Relaxed structures from a DFT study of Co on Ge's site at the 90° Shockley partial in Ge (Fd-3m)

They can include metastable forms and reference structures, such as a clean host or a free molecule. Learned potentials proposed many of the starting structures, and made any amorphous part.

The defect in the perfect supercell (CoGe575, charge -2, net moment 3 μB), relaxed in r2SCAN:
576
Lattice="20.8635 -19.6703 0 20.8635 19.6703 0 0 0 16.0607" pbc="T T T"
Ge 20.862 -17.214 -0.001
Ge 23.18 -16.392 0
Ge 16.227 -13.936 0
Ge 23.184 -13.933 0
Ge 18.545 -13.114 0
Ge 25.501 -13.111 -0.001
Ge 11.59 -10.656 0
Ge 18.547 -10.655 0
Ge 25.507 -10.652 0
Ge 13.908 -9.835 0
Ge 20.865 -9.835 -0.001
Ge 13.909 -7.377 -0.001
Ge 20.866 -7.377 0
Ge 27.827 -7.37 0.006
Ge 9.271 -6.556 -0.001
Ge 16.227 -6.556 0
Ge 23.184 -6.558 -0.001
Ge 9.272 -4.097 0
Ge 16.228 -4.098 0
Ge 23.188 -4.099 0
Ge 30.16 -4.115 -0.001
Ge 4.632 -3.278 0
Ge 11.59 -3.276 0
Ge 18.547 -3.279 0
Ge 4.635 -0.819 -0.001
Ge 11.591 -0.817 0
Ge 18.547 -0.82 -0.001
Ge 25.505 -0.823 -0.001
Ge 32.45 -0.83 0.005
Ge 6.953 0.002 0
Ge 13.909 0.004 0
Ge 20.865 0 -0.001
Ge 6.956 2.461 -0.001
Ge 13.909 2.463 -0.001
Ge 20.863 2.459 -0.001
Ge 27.82 2.454 0
Ge 34.772 2.451 0
Ge 9.273 3.285 0
Ge 16.227 3.284 -0.001
Ge 23.182 3.279 -0.001
Ge 30.137 3.277 -0.001
Ge 37.088 3.276 -0.001
Ge 23.179 5.738 -0.001
Ge 30.135 5.735 0
Ge 18.54 6.564 0
Ge 25.498 6.557 -0.001
Ge 32.454 6.555 -0.001
Ge 25.497 9.016 -0.001
Ge 20.855 9.838 0
Ge 27.815 9.836 0
Ge 13.915 9.883 0.01
Ge 27.816 12.295 -0.001
Ge 16.183 13.092 0.01
Ge 23.175 13.113 -0.001
Ge 23.177 15.572 -0.001
Ge 20.857 19.667 0
Ge 19.701 -16.394 2.007
Ge 19.704 -13.935 2.007
Ge 26.664 -13.929 2.006
Ge 15.067 -13.115 2.007
Ge 22.022 -13.114 2.007
Ge 15.068 -10.656 2.007
Ge 22.025 -10.655 2.008
Ge 28.988 -10.645 2.002
Ge 10.431 -9.835 2.007
Ge 17.386 -9.835 2.007
Ge 24.343 -9.834 2.007
Ge 31.306 -9.821 1.994
Ge 10.432 -7.376 2.007
Ge 17.387 -7.377 2.007
Ge 24.34 -7.375 2.011
Ge 31.308 -7.36 1.988
Ge 12.749 -6.556 2.007
Ge 19.705 -6.558 2.007
Ge 26.657 -6.559 2.006
Ge 33.645 -6.579 1.972
Ge 5.793 -4.097 2.007
Ge 12.75 -4.097 2.007
Ge 19.707 -4.099 2.007
Ge 26.668 -4.1 2.007
Ge 33.602 -4.116 1.987
Ge 8.112 -3.276 2.007
Ge 15.068 -3.277 2.007
Ge 22.026 -3.28 2.007
Ge 28.989 -3.287 1.996
Ge 35.922 -3.293 1.994
Ge 1.157 -0.821 2.007
Ge 8.114 -0.818 2.007
Ge 15.069 -0.818 2.007
Ge 22.025 -0.821 2.007
Ge 28.981 -0.827 2.007
Ge 35.926 -0.833 2.002
Ge 3.474 0.001 2.007
Ge 10.431 0.004 2.008
Ge 17.387 0.001 2.007
Ge 24.345 -0.002 2.006
Ge 31.297 0.003 2.006
Ge 38.242 -0.007 2.005
Ge 3.478 2.46 2.007
Ge 10.433 2.462 2.007
Ge 17.386 2.46 2.006
Ge 24.342 2.457 2.007
Ge 31.292 2.459 2.011
Ge 38.247 2.453 2.006
Ge 5.796 3.282 2.007
Ge 12.751 3.286 2.007
Ge 19.704 3.281 2.007
Ge 26.66 3.277 2.007
Ge 33.612 3.276 2.006
Ge 12.75 5.744 2.003
Ge 19.701 5.74 2.006
Ge 26.658 5.736 2.007
Ge 33.612 5.734 2.008
Ge 8.117 6.566 2.005
Ge 15.071 6.559 2.012
Ge 22.02 6.559 2.007
Ge 28.976 6.557 2.007
Ge 15.061 9.014 1.998
Ge 22.018 9.018 2.006
Ge 28.976 9.016 2.007
Ge 17.379 9.84 2.008
Ge 24.337 9.836 2.007
Ge 17.384 12.3 1.998
Ge 24.338 12.295 2.007
Ge 19.702 13.111 2.011
Ge 26.656 13.115 2.007
Ge 19.698 15.57 2.003
Ge 22.015 16.39 2.007
Ge 20.862 -17.214 4.015
Ge 23.18 -16.392 4.015
Ge 16.226 -13.937 4.015
Ge 23.184 -13.932 4.015
Ge 18.544 -13.115 4.015
Ge 25.502 -13.11 4.014
Ge 11.59 -10.655 4.015
Ge 18.546 -10.656 4.015
Ge 25.506 -10.651 4.014
Ge 13.908 -9.835 4.015
Ge 20.864 -9.836 4.015
Ge 27.825 -9.832 4.011
Ge 13.908 -7.376 4.015
Ge 20.862 -7.377 4.017
Ge 27.825 -7.372 4.013
Ge 9.272 -6.555 4.014
Ge 16.226 -6.556 4.014
Ge 23.18 -6.558 4.017
Ge 30.148 -6.561 4.003
Ge 9.272 -4.097 4.015
Ge 16.228 -4.098 4.015
Ge 23.186 -4.099 4.015
Ge 30.141 -4.101 4.011
Ge 37.081 -4.103 4.008
Ge 4.633 -3.277 4.015
Ge 11.59 -3.276 4.015
Ge 18.547 -3.279 4.014
Ge 25.505 -3.281 4.013
Ge 32.462 -3.288 4.003
Ge 4.636 -0.818 4.015
Ge 11.591 -0.818 4.015
Ge 18.547 -0.821 4.014
Ge 25.503 -0.822 4.015
Ge 32.452 -0.828 4.012
Ge 39.404 -0.825 4.013
Ge 6.954 0.003 4.015
Ge 13.91 0.003 4.015
Ge 20.865 0 4.014
Ge 27.822 -0.004 4.013
Ge 34.771 -0.008 4.011
Ge 6.957 2.462 4.015
Ge 13.909 2.462 4.015
Ge 20.863 2.459 4.014
Ge 27.818 2.456 4.015
Ge 34.77 2.452 4.014
Ge 9.274 3.285 4.015
Ge 16.23 3.277 4.017
Ge 23.182 3.279 4.014
Ge 30.135 3.281 4.017
Ge 37.088 3.274 4.014
Ge 9.276 5.744 4.013
Ge 16.227 5.734 4.016
Ge 23.18 5.738 4.014
Ge 30.134 5.739 4.017
Ge 11.594 6.567 4.013
Ge 18.544 6.56 4.016
Ge 25.499 6.557 4.014
Ge 32.453 6.556 4.015
Ge 11.592 9.026 4.008
Ge 18.54 9.019 4.013
Ge 25.498 9.016 4.014
Ge 13.914 9.841 4.011
Ge 20.86 9.836 4.016
Ge 27.816 9.837 4.014
Ge 13.898 12.302 4.007
Ge 20.865 12.296 4.016
Ge 27.818 12.296 4.014
Ge 16.223 13.107 4.011
Ge 23.183 13.113 4.017
Ge 23.179 15.572 4.015
Ge 18.537 16.386 4.013
Ge 20.858 19.667 4.014
Ge 19.701 -16.394 6.022
Ge 19.705 -13.935 6.022
Ge 26.663 -13.929 6.022
Ge 15.066 -13.116 6.022
Ge 22.023 -13.114 6.022
Ge 15.067 -10.657 6.022
Ge 22.026 -10.655 6.022
Ge 28.983 -10.647 6.022
Ge 10.43 -9.834 6.022
Ge 17.385 -9.836 6.022
Ge 24.344 -9.834 6.022
Ge 10.431 -7.375 6.023
Ge 17.384 -7.377 6.022
Ge 24.345 -7.375 6.022
Ge 31.297 -7.37 6.023
Ge 12.749 -6.556 6.022
Ge 19.701 -6.557 6.022
Ge 26.666 -6.559 6.022
Ge 33.62 -6.562 6.022
Ge 5.795 -4.096 6.022
Ge 12.75 -4.097 6.022
Ge 19.706 -4.099 6.022
Ge 26.665 -4.099 6.022
Ge 33.607 -4.102 6.022
Ge 8.113 -3.276 6.022
Ge 15.068 -3.277 6.022
Ge 22.025 -3.279 6.022
Ge 28.985 -3.284 6.022
Ge 35.929 -3.288 6.022
Ge 1.156 -0.821 6.022
Ge 8.114 -0.817 6.023
Ge 15.069 -0.819 6.023
Ge 22.024 -0.82 6.022
Ge 28.979 -0.825 6.022
Ge 35.926 -0.828 6.022
Ge 3.474 0.001 6.022
Ge 10.432 0.004 6.023
Ge 17.389 -0.003 6.022
Ge 24.343 -0.001 6.022
Ge 31.298 -0.005 6.022
Ge 38.245 -0.006 6.022
Ge 3.478 2.46 6.022
Ge 10.433 2.463 6.023
Ge 17.388 2.454 6.022
Ge 24.341 2.458 6.022
Ge 31.294 2.454 6.022
Ge 38.247 2.453 6.022
Ge 5.796 3.282 6.023
Ge 12.752 3.285 6.023
Ge 19.705 3.279 6.022
Ge 26.659 3.278 6.022
Ge 33.612 3.275 6.022
Ge 12.75 5.744 6.023
Ge 19.703 5.738 6.023
Ge 26.657 5.737 6.022
Ge 33.612 5.733 6.022
Ge 8.118 6.563 6.023
Ge 15.07 6.561 6.023
Ge 22.022 6.557 6.022
Ge 28.974 6.561 6.022
Ge 15.063 9.02 6.022
Ge 22.021 9.016 6.022
Ge 28.974 9.019 6.023
Ge 10.44 9.841 6.023
Ge 17.383 9.838 6.023
Ge 24.339 9.836 6.022
Ge 17.38 12.298 6.022
Ge 24.345 12.295 6.022
Ge 19.701 13.111 6.022
Ge 26.661 13.115 6.023
Ge 19.698 15.571 6.022
Ge 22.017 16.39 6.023
Ge 20.862 -17.214 8.03
Ge 23.18 -16.392 8.03
Ge 16.226 -13.937 8.03
Ge 23.184 -13.932 8.03
Ge 18.544 -13.115 8.03
Ge 25.502 -13.11 8.031
Ge 11.59 -10.655 8.03
Ge 18.546 -10.656 8.03
Ge 25.506 -10.651 8.031
Ge 13.908 -9.835 8.03
Ge 20.864 -9.836 8.03
Ge 27.825 -9.832 8.034
Ge 13.908 -7.376 8.03
Ge 20.862 -7.377 8.028
Ge 27.825 -7.372 8.033
Ge 9.272 -6.555 8.031
Ge 16.226 -6.556 8.031
Ge 23.18 -6.558 8.028
Ge 30.148 -6.561 8.042
Ge 9.272 -4.097 8.03
Ge 16.228 -4.098 8.03
Ge 23.186 -4.099 8.03
Ge 30.141 -4.101 8.034
Ge 37.081 -4.103 8.037
Ge 4.633 -3.277 8.03
Ge 11.59 -3.276 8.03
Ge 18.547 -3.279 8.031
Ge 25.505 -3.281 8.031
Ge 32.462 -3.288 8.041
Ge 4.636 -0.818 8.03
Ge 11.591 -0.818 8.03
Ge 18.547 -0.821 8.031
Ge 25.503 -0.822 8.03
Ge 32.452 -0.828 8.032
Ge 39.404 -0.825 8.032
Ge 6.954 0.003 8.03
Ge 13.91 0.003 8.03
Ge 20.865 0 8.031
Ge 27.822 -0.004 8.031
Ge 34.771 -0.008 8.033
Ge 6.957 2.462 8.03
Ge 13.909 2.462 8.031
Ge 20.863 2.459 8.031
Ge 27.818 2.456 8.03
Ge 34.77 2.452 8.03
Ge 9.274 3.285 8.031
Ge 16.23 3.277 8.028
Ge 23.182 3.279 8.031
Ge 30.135 3.281 8.028
Ge 37.088 3.274 8.031
Ge 9.276 5.744 8.032
Ge 16.227 5.734 8.029
Ge 23.18 5.738 8.031
Ge 30.134 5.739 8.028
Ge 11.595 6.567 8.032
Ge 18.544 6.56 8.03
Ge 25.499 6.557 8.031
Ge 32.453 6.556 8.03
Ge 11.592 9.026 8.037
Ge 18.54 9.019 8.032
Ge 25.498 9.016 8.031
Ge 13.914 9.841 8.034
Ge 20.86 9.836 8.029
Ge 27.816 9.837 8.031
Ge 13.898 12.302 8.038
Ge 20.865 12.296 8.029
Ge 27.818 12.296 8.031
Ge 16.223 13.107 8.034
Ge 23.183 13.113 8.028
Ge 23.179 15.572 8.03
Ge 18.537 16.386 8.032
Ge 20.858 19.668 8.03
Ge 19.701 -16.394 10.038
Ge 19.705 -13.935 10.037
Ge 26.664 -13.929 10.039
Ge 15.067 -13.115 10.038
Ge 22.022 -13.114 10.038
Ge 15.068 -10.656 10.037
Ge 22.025 -10.655 10.037
Ge 28.988 -10.645 10.043
Ge 10.431 -9.835 10.038
Ge 17.386 -9.835 10.038
Ge 24.343 -9.834 10.038
Ge 10.432 -7.376 10.038
Ge 17.387 -7.377 10.038
Ge 24.34 -7.375 10.034
Ge 12.749 -6.556 10.038
Ge 19.705 -6.558 10.038
Ge 26.658 -6.559 10.039
Ge 5.793 -4.097 10.038
Ge 12.75 -4.097 10.038
Ge 19.707 -4.099 10.038
Ge 26.668 -4.1 10.038
Ge 8.112 -3.277 10.038
Ge 15.068 -3.277 10.038
Ge 22.026 -3.28 10.038
Ge 28.989 -3.287 10.049
Ge 1.157 -0.821 10.038
Ge 8.114 -0.818 10.038
Ge 15.069 -0.818 10.038
Ge 22.025 -0.821 10.038
Ge 28.981 -0.827 10.038
Ge 35.926 -0.833 10.042
Ge 3.474 0.001 10.038
Ge 10.431 0.004 10.038
Ge 17.387 0.001 10.038
Ge 24.345 -0.002 10.039
Ge 31.297 0.003 10.038
Ge 38.242 -0.006 10.04
Ge 3.478 2.46 10.038
Ge 10.433 2.462 10.038
Ge 17.386 2.46 10.039
Ge 24.342 2.457 10.038
Ge 31.292 2.459 10.034
Ge 38.247 2.453 10.038
Ge 5.796 3.282 10.038
Ge 12.751 3.286 10.038
Ge 19.704 3.281 10.038
Ge 26.66 3.277 10.038
Ge 33.612 3.276 10.038
Ge 12.75 5.744 10.042
Ge 19.701 5.74 10.039
Ge 26.658 5.736 10.038
Ge 33.612 5.734 10.037
Ge 8.117 6.566 10.04
Ge 15.071 6.559 10.034
Ge 22.02 6.559 10.038
Ge 28.976 6.557 10.038
Ge 15.062 9.014 10.046
Ge 22.017 9.018 10.039
Ge 28.975 9.016 10.038
Ge 17.379 9.841 10.037
Ge 24.337 9.836 10.038
Ge 17.385 12.3 10.046
Ge 24.338 12.295 10.039
Ge 19.702 13.111 10.034
Ge 26.656 13.115 10.038
Ge 19.698 15.57 10.042
Ge 22.016 16.39 10.038
Ge 31.306 -9.821 10.051
Ge 31.308 -7.36 10.057
Ge 33.645 -6.578 10.072
Ge 33.602 -4.115 10.057
Ge 35.922 -3.293 10.051
Ge 20.862 -17.214 12.046
Ge 23.18 -16.392 12.045
Ge 16.227 -13.936 12.045
Ge 23.184 -13.933 12.045
Ge 18.545 -13.114 12.045
Ge 25.501 -13.111 12.046
Ge 11.59 -10.656 12.045
Ge 18.547 -10.655 12.045
Ge 25.507 -10.652 12.045
Ge 13.908 -9.835 12.045
Ge 20.865 -9.835 12.046
Ge 13.909 -7.377 12.046
Ge 20.866 -7.376 12.045
Ge 27.828 -7.369 12.04
Ge 9.271 -6.556 12.046
Ge 16.227 -6.556 12.046
Ge 23.184 -6.558 12.046
Ge 9.272 -4.097 12.045
Ge 16.229 -4.098 12.045
Ge 23.188 -4.099 12.045
Ge 30.16 -4.114 12.046
Ge 4.632 -3.278 12.045
Ge 11.59 -3.276 12.045
Ge 18.547 -3.279 12.046
Ge 25.508 -3.283 12.047
Ge 4.635 -0.819 12.046
Ge 11.591 -0.817 12.046
Ge 18.547 -0.82 12.046
Ge 25.505 -0.823 12.045
Ge 32.45 -0.83 12.039
Ge 39.404 -0.827 12.047
Ge 6.953 0.002 12.045
Ge 13.909 0.004 12.046
Ge 20.866 0 12.046
Ge 27.825 -0.005 12.047
Ge 6.956 2.461 12.046
Ge 13.909 2.463 12.046
Ge 20.863 2.459 12.046
Ge 27.82 2.454 12.045
Ge 34.771 2.451 12.045
Ge 9.273 3.285 12.045
Ge 16.227 3.284 12.046
Ge 23.182 3.279 12.046
Ge 30.137 3.277 12.046
Ge 37.088 3.276 12.046
Ge 9.278 5.744 12.048
Ge 16.222 5.743 12.048
Ge 23.179 5.738 12.046
Ge 30.135 5.735 12.045
Ge 11.593 6.577 12.047
Ge 18.54 6.564 12.046
Ge 25.498 6.557 12.046
Ge 32.454 6.556 12.045
Ge 18.534 9.023 12.05
Ge 25.497 9.016 12.046
Ge 20.854 9.838 12.046
Ge 27.815 9.836 12.045
Ge 13.915 9.883 12.035
Ge 20.856 12.297 12.048
Ge 27.817 12.295 12.046
Ge 16.184 13.092 12.035
Ge 23.175 13.113 12.046
Ge 23.177 15.572 12.046
Ge 18.526 16.383 12.047
Ge 20.857 19.667 12.045
Ge 27.823 -9.829 12.05
Ge 30.15 -6.578 12.087
Ge 37.076 -4.115 12.064
Ge 32.479 -3.284 12.086
Ge 34.768 -0.006 12.05
Ge 11.602 9.035 12.064
Ge 13.843 12.341 12.162
Ge 19.705 -16.389 14.053
Ge 19.708 -13.931 14.053
Ge 26.659 -13.936 14.053
Ge 15.067 -13.115 14.053
Ge 22.025 -13.111 14.053
Ge 15.069 -10.657 14.053
Ge 22.028 -10.653 14.053
Ge 28.989 -10.656 14.053
Ge 10.431 -9.835 14.053
Ge 17.387 -9.836 14.053
Ge 24.345 -9.833 14.053
Ge 31.285 -9.786 14.053
Ge 10.431 -7.376 14.053
Ge 17.387 -7.377 14.053
Ge 24.348 -7.374 14.053
Ge 31.427 -7.329 14.053
Ge 12.749 -6.556 14.053
Ge 19.706 -6.558 14.053
Ge 26.668 -6.561 14.053
Co 33.613 -6.556 14.052
Ge 33.612 -4.237 14.052
Ge 5.793 -4.097 14.053
Ge 12.75 -4.097 14.053
Ge 19.708 -4.099 14.053
Ge 26.673 -4.101 14.053
Ge 8.111 -3.276 14.053
Ge 15.068 -3.277 14.053
Ge 22.027 -3.28 14.053
Ge 28.996 -3.291 14.053
Ge 35.882 -3.285 14.053
Ge 1.154 -0.824 14.053
Ge 8.114 -0.817 14.053
Ge 15.069 -0.818 14.053
Ge 22.026 -0.821 14.053
Ge 28.985 -0.831 14.053
Ge 35.936 -0.831 14.053
Ge 3.471 -0.002 14.053
Ge 10.431 0.005 14.053
Ge 17.387 0.002 14.053
Ge 24.345 -0.002 14.053
Ge 31.302 -0.005 14.053
Ge 38.246 0.003 14.053
Ge 3.475 2.456 14.053
Ge 10.433 2.463 14.053
Ge 17.385 2.46 14.053
Ge 24.342 2.457 14.053
Ge 31.295 2.452 14.053
Ge 38.253 2.459 14.053
Ge 5.792 3.277 14.053
Ge 12.75 3.288 14.053
Ge 19.704 3.282 14.053
Ge 26.661 3.277 14.053
Ge 33.613 3.275 14.053
Ge 12.75 5.747 14.053
Ge 19.699 5.741 14.053
Ge 26.658 5.736 14.053
Ge 33.613 5.733 14.053
Ge 8.11 6.559 14.053
Ge 15.066 6.576 14.053
Ge 22.019 6.559 14.053
Ge 28.976 6.557 14.053
Ge 15.045 9.034 14.053
Ge 22.016 9.019 14.053
Ge 28.975 9.016 14.053
Ge 17.368 9.848 14.053
Ge 24.336 9.836 14.053
Ge 17.36 12.309 14.053
Ge 24.337 12.295 14.053
Ge 19.684 13.109 14.053
Ge 26.656 13.115 14.053
Ge 19.694 15.568 14.053
Ge 22.012 16.388 14.053
Ge 13.842 12.34 15.943
Ge 30.15 -6.578 16.019
Ge 37.075 -4.115 16.042
Ge 32.479 -3.284 16.019
Ge 11.602 9.035 16.042
Ge 27.823 -9.829 16.056
Ge 25.508 -3.283 16.058
Ge 39.404 -0.827 16.058
Ge 27.825 -0.005 16.058
Ge 34.768 -0.006 16.055
Ge 9.278 5.744 16.058
Ge 16.222 5.742 16.058
Ge 11.593 6.577 16.059
Ge 18.534 9.023 16.056
Ge 20.856 12.297 16.058
Ge 18.526 16.383 16.059
